Relaxed structures: Im-3m Fe(110) on R-3c CaCO3(10-11)

10 cells of Fe(110) on 2 of CaCO3(10-11), with [1-1-1] along [1-210]; the film is strained by +4.0% and −3.5% in the plane and −0.3% along its normal. The learned potential PET-MAD placed the film on the substrate, for up to three pairs of terminations. DFT then relaxed up to 6 Å on each side of the interface, with the rest of the substrate held and the rest of the film rigid, and the same atoms of each slab alone.

The interface (C18Ca18Fe60O54), relaxed in r2SCAN+rVV10:
150
Lattice="5.0064 0 0 0 11.5553 0 0 0 44.8" pbc="T T F"
O 2.777 4.423 7.262
O 0.807 1.594 7.573
Ca 0.015 3.711 7.564
O 3.828 0.599 7.738
C 2.392 5.277 8.132
O 1.149 5.644 8.138
C 5.005 0.746 8.152
O 3.205 5.734 9.033
O 0.44 0.129 9.212
Ca 2.389 1.366 9.258
Ca 4.971 7.295 9.305
O 1.853 8.537 9.27
O 4.02 3.015 9.492
O 1.138 3.311 10.059
C 2.484 8.922 10.29
O 3.779 8.967 10.292
C 4.897 3.31 10.376
O 3.183 0.581 11.302
Ca 2.491 4.878 11.284
O 0.688 6.367 11.29
Ca 0.004 10.665 11.268
O 1.867 9.273 11.377
O 4.508 3.661 11.539
O 1.236 0.862 12.328
O 3.743 6.588 12.342
C 2.521 0.836 12.373
C 0.02 6.605 12.37
Ca 0 2.524 13.429
O 1.858 3.96 13.396
Ca 2.503 8.302 13.429
O 4.361 9.738 13.396
O 3.149 1.088 13.461
O 0.645 6.866 13.461
C 2.503 4.24 14.478
O 3.794 4.24 14.478
C 0 10.017 14.478
O 1.291 10.017 14.478
Ca 2.503 0.177 15.527
O 0.645 1.613 15.495
Ca 0 5.955 15.527
O 3.149 7.391 15.495
O 1.858 4.519 15.56
O 4.361 10.297 15.56
C 0 1.893 16.577
O 3.716 1.893 16.577
O 1.212 7.671 16.577
C 2.503 7.671 16.577
Ca 2.503 3.609 17.626
O 4.361 5.045 17.593
Ca 0 9.386 17.626
O 1.858 10.822 17.593
O 0.645 2.173 17.659
O 3.149 7.95 17.659
C 0 5.324 18.676
O 1.291 5.324 18.676
C 2.503 11.102 18.676
O 3.794 11.102 18.676
Ca 0 1.262 19.725
O 3.149 2.698 19.692
Ca 2.503 7.04 19.725
O 0.645 8.476 19.692
O 4.361 5.604 19.758
O 1.858 11.381 19.758
C 2.505 2.949 20.785
O 1.215 2.998 20.785
C 0.027 8.717 20.793
O 3.747 8.661 20.83
O 1.885 6.073 21.68
Ca 2.605 10.44 21.723
O 4.478 0.305 21.851
O 3.157 3.15 21.87
Ca 4.947 4.678 21.92
O 0.676 9.018 21.86
O 1.514 0.566 22.722
C 0.231 0.717 22.815
C 2.34 6.541 22.775
O 3.615 6.549 23.02
O 1.543 6.898 23.717
O 4.781 1.291 23.847
O 2.932 9.676 23.906
Ca 2.669 2.082 24.012
Ca 4.916 8.427 24.043
O 1.315 4.01 24.057
O 4.124 4.005 24.225
C 0.258 3.765 24.747
C 2.42 10.161 24.976
Ca 2.76 5.579 25.154
O 1.181 9.955 25.259
O 3.165 10.854 25.78
O 0.354 3.268 25.93
Fe 0.932 9.505 27.327
Fe 2.631 0.459 27.421
Fe 0.138 0.388 27.538
Fe 1.636 2.736 27.488
Fe 4.034 2.727 27.457
Fe 0.527 5.061 27.526
Fe 4.439 7.249 27.523
Fe 3.481 9.529 27.492
Fe 1.944 7.251 27.576
Fe 3.033 5.016 27.789
Fe 1.767 10.762 29.43
Fe 0.784 1.537 29.518
Fe 3.287 1.533 29.504
Fe 4.766 3.847 29.549
Fe 0.261 8.478 29.514
Fe 2.759 8.469 29.541
Fe 4.274 10.775 29.483
Fe 2.253 3.81 29.622
Fe 1.259 6.148 29.602
Fe 3.776 6.191 29.641
Fe 2.509 0.367 31.543
Fe 0.009 0.372 31.553
Fe 1.497 2.667 31.591
Fe 4.006 2.674 31.574
Fe 0.508 4.994 31.604
Fe 3.013 4.993 31.615
Fe 2.026 7.324 31.588
Fe 4.538 7.339 31.598
Fe 1.02 9.633 31.554
Fe 3.521 9.636 31.559
Fe 0.762 1.533 33.614
Fe 3.265 1.533 33.614
Fe 2.264 3.845 33.614
Fe 4.767 3.845 33.614
Fe 1.263 6.156 33.614
Fe 3.766 6.156 33.614
Fe 0.262 8.467 33.614
Fe 2.765 8.467 33.614
Fe 1.764 10.778 33.614
Fe 4.267 10.778 33.614
Fe 0.011 0.378 35.627
Fe 2.514 0.378 35.627
Fe 1.513 2.689 35.627
Fe 4.016 2.689 35.627
Fe 0.512 5 35.627
Fe 3.015 5 35.627
Fe 2.014 7.311 35.627
Fe 4.517 7.311 35.627
Fe 1.012 9.622 35.627
Fe 3.516 9.622 35.627
Fe 0.762 1.533 37.641
Fe 3.265 1.533 37.641
Fe 2.264 3.845 37.641
Fe 4.767 3.845 37.641
Fe 1.263 6.156 37.641
Fe 3.766 6.156 37.641
Fe 0.262 8.467 37.641
Fe 2.765 8.467 37.641
Fe 1.764 10.778 37.641
Fe 4.267 10.778 37.641

The strained slab of Im-3m Fe(110) alone (Fe60), relaxed in r2SCAN+rVV10:
60
Lattice="5.0064 0 0 0 11.5553 0 0 0 24" pbc="T T F"
Fe 0.02 0.322 6.956
Fe 2.523 0.322 6.956
Fe 1.522 2.633 6.956
Fe 4.025 2.633 6.956
Fe 0.521 4.944 6.956
Fe 3.024 4.944 6.956
Fe 2.023 7.255 6.956
Fe 4.526 7.255 6.956
Fe 1.021 9.566 6.956
Fe 3.525 9.566 6.956
Fe 0.771 1.478 8.956
Fe 3.274 1.478 8.956
Fe 2.273 3.789 8.956
Fe 4.776 3.789 8.956
Fe 1.272 6.1 8.956
Fe 3.775 6.1 8.956
Fe 0.27 8.411 8.956
Fe 2.774 8.411 8.956
Fe 1.772 10.722 8.956
Fe 4.276 10.722 8.956
Fe 0.02 0.322 10.982
Fe 2.523 0.322 10.982
Fe 1.522 2.633 10.982
Fe 4.025 2.633 10.982
Fe 0.521 4.944 10.982
Fe 3.024 4.944 10.982
Fe 2.023 7.256 10.982
Fe 4.526 7.256 10.982
Fe 1.021 9.567 10.982
Fe 3.525 9.567 10.982
Fe 0.771 1.478 13.006
Fe 3.274 1.478 13.006
Fe 2.273 3.789 13.006
Fe 4.776 3.789 13.006
Fe 1.272 6.1 13.006
Fe 3.775 6.1 13.006
Fe 0.27 8.411 13.006
Fe 2.774 8.411 13.006
Fe 1.772 10.722 13.006
Fe 4.276 10.722 13.006
Fe 0.02 0.322 15.02
Fe 2.523 0.322 15.02
Fe 1.522 2.633 15.02
Fe 4.025 2.633 15.02
Fe 0.521 4.944 15.02
Fe 3.024 4.944 15.02
Fe 2.023 7.256 15.02
Fe 4.526 7.256 15.02
Fe 1.021 9.566 15.02
Fe 3.525 9.566 15.02
Fe 0.771 1.478 17.033
Fe 3.274 1.478 17.033
Fe 2.273 3.789 17.033
Fe 4.776 3.789 17.033
Fe 1.272 6.1 17.033
Fe 3.775 6.1 17.033
Fe 0.27 8.411 17.033
Fe 2.774 8.411 17.033
Fe 1.772 10.722 17.033
Fe 4.276 10.722 17.033
